Relaxed structures: P63/mmc WSe2(0001) on F-43m GaN(111)A

4 cells of WSe2(0001) on 4 of GaN(111)A, with [1-210] along [10-1]; the film is strained by −3.6% and −3.6% in the plane and +2.3% along its normal. The learned potential PET-MAD placed the film on the substrate, for up to three pairs of terminations. DFT then relaxed up to 6 Å on each side of the interface, with the rest of the substrate held and the rest of the film rigid, and the same atoms of each slab alone.

The interface (36 Ga, 36 N, 32 Se and 16 W atoms), relaxed in r2SCAN+rVV10:
120
Lattice="6.359 0 0 -3.1795 5.5071 0 0 0 61.44" pbc="T T F"
N 1.621 2.769 6.874
N 4.746 2.767 6.876
N 3.185 5.475 6.876
Ga 3.185 3.671 7.42
Ga 1.376 1.044 7.489
Ga 4.993 1.042 7.49
Ga 0.004 3.416 7.489
N 1.61 0.908 9.421
N 4.754 0.907 9.421
N 0.002 3.691 9.42
N 3.182 3.671 9.44
Ga 0.002 1.836 10.089
Ga 3.182 1.857 10.06
Ga -1.606 4.579 10.059
Ga 1.61 4.579 10.059
N 0 1.836 12.011
N 3.179 1.836 12.011
N -1.59 4.589 12.011
N 1.59 4.589 12.011
Ga 0 0 12.66
Ga 3.179 0 12.66
Ga -1.59 2.754 12.66
Ga 1.59 2.754 12.66
N 0 0 14.607
N 3.179 0 14.607
N -1.59 2.754 14.607
N 1.59 2.754 14.607
Ga 1.59 0.918 15.256
Ga 4.769 0.918 15.256
Ga 0 3.671 15.256
Ga 3.179 3.671 15.256
N 1.59 0.918 17.203
N 4.769 0.918 17.203
N 0 3.671 17.203
N 3.179 3.671 17.203
Ga 0 1.836 17.852
Ga 3.179 1.836 17.852
Ga -1.59 4.589 17.852
Ga 1.59 4.589 17.852
N 0 1.836 19.799
N 3.179 1.836 19.799
N -1.59 4.589 19.799
N 1.59 4.589 19.799
Ga 0 0 20.448
Ga 3.179 0 20.448
Ga -1.59 2.754 20.448
Ga 1.59 2.754 20.448
N 0 0 22.395
N 3.179 0 22.395
N -1.59 2.754 22.395
N 1.59 2.754 22.395
Ga 1.59 0.918 23.044
Ga 4.769 0.918 23.044
Ga 0 3.671 23.044
Ga 3.179 3.671 23.044
N 1.584 0.921 24.989
N 4.768 0.9 25.002
N 0.015 3.682 25.002
N 3.156 3.685 24.996
Ga -0.012 1.842 25.619
Ga 3.182 1.844 25.599
Ga -1.596 4.582 25.599
Ga 1.586 4.591 25.718
N 3.202 1.858 27.517
N -1.598 4.558 27.516
N -0.039 1.858 27.552
N 1.587 4.591 27.813
Ga 3.078 0.058 28.237
Ga 4.75 2.764 28.223
Ga 0.1 0.058 28.284
Ga 1.589 2.639 28.284
N 1.631 0.895 29.459
Se 3.313 3.594 30.744
Se 4.868 0.835 30.961
Se 0.12 3.627 30.962
Se 1.713 0.847 31.243
W 0.02 1.823 32.703
W 3.361 1.959 32.692
W -1.607 4.371 32.692
W 1.788 4.475 32.715
Se 1.705 0.851 34.322
Se 4.841 0.842 34.409
Se 0.101 3.646 34.408
Se 3.26 3.624 34.574
Se -1.569 2.732 37.871
Se 1.61 2.732 37.871
Se -3.159 5.485 37.871
Se 0.02 5.485 37.871
W 0.02 1.814 39.582
W 3.2 1.814 39.582
W -1.57 4.567 39.582
W 1.61 4.567 39.582
Se -1.57 2.732 41.292
Se 1.61 2.732 41.292
Se -3.159 5.486 41.292
Se 0.02 5.486 41.292
Se 0.016 1.807 44.565
Se 3.195 1.807 44.565
Se -1.574 4.56 44.565
Se 1.605 4.56 44.565
W 1.605 2.725 46.275
W 4.785 2.725 46.275
W 0.015 5.478 46.275
W 3.195 5.478 46.275
Se 0.016 1.807 47.986
Se 3.195 1.807 47.986
Se -1.574 4.561 47.986
Se 1.606 4.561 47.986
Se -1.561 2.727 51.331
Se 1.619 2.727 51.331
Se -3.15 5.48 51.331
Se 0.029 5.48 51.331
W 0.028 1.81 53.039
W 3.208 1.81 53.039
W -1.562 4.563 53.039
W 1.618 4.563 53.039
Se -1.56 2.731 54.753
Se 1.62 2.731 54.753
Se -3.15 5.484 54.753
Se 0.03 5.484 54.753

The strained slab of P63/mmc WSe2(0001) alone (32 Se and 16 W atoms), relaxed in r2SCAN+rVV10:
48
Lattice="6.359 0 0 -3.1795 5.5071 0 0 0 38.4" pbc="T T F"
Se 1.553 0.915 7.362
Se 4.733 0.915 7.362
Se -0.036 3.669 7.363
Se 3.143 3.67 7.363
W -0.036 1.833 9.071
W 3.144 1.833 9.071
W -1.626 4.587 9.071
W 1.554 4.587 9.072
Se 1.554 0.916 10.78
Se 4.733 0.916 10.78
Se -0.036 3.669 10.78
Se 3.144 3.669 10.78
Se 1.564 2.743 14.095
Se 4.744 2.743 14.095
Se -0.025 5.497 14.095
Se 3.154 5.497 14.095
W -0.026 1.825 15.806
W 3.154 1.825 15.806
W -1.615 4.579 15.806
W 1.564 4.579 15.806
Se 1.564 2.744 17.516
Se 4.744 2.744 17.516
Se -0.026 5.497 17.516
Se 3.154 5.497 17.516
Se -0.03 1.818 20.789
Se 3.149 1.818 20.789
Se -1.62 4.572 20.789
Se 1.56 4.572 20.789
W 1.559 2.736 22.5
W 4.739 2.736 22.5
W -0.03 5.49 22.5
W 3.149 5.49 22.5
Se -0.03 1.819 24.21
Se 3.15 1.819 24.21
Se -1.62 4.572 24.21
Se 1.56 4.572 24.21
Se 1.573 2.738 27.555
Se 4.753 2.738 27.555
Se -0.017 5.492 27.555
Se 3.163 5.492 27.555
W -0.018 1.821 29.263
W 3.162 1.821 29.263
W -1.608 4.575 29.263
W 1.572 4.575 29.263
Se 1.574 2.742 30.977
Se 4.754 2.742 30.977
Se -0.016 5.496 30.977
Se 3.164 5.496 30.977
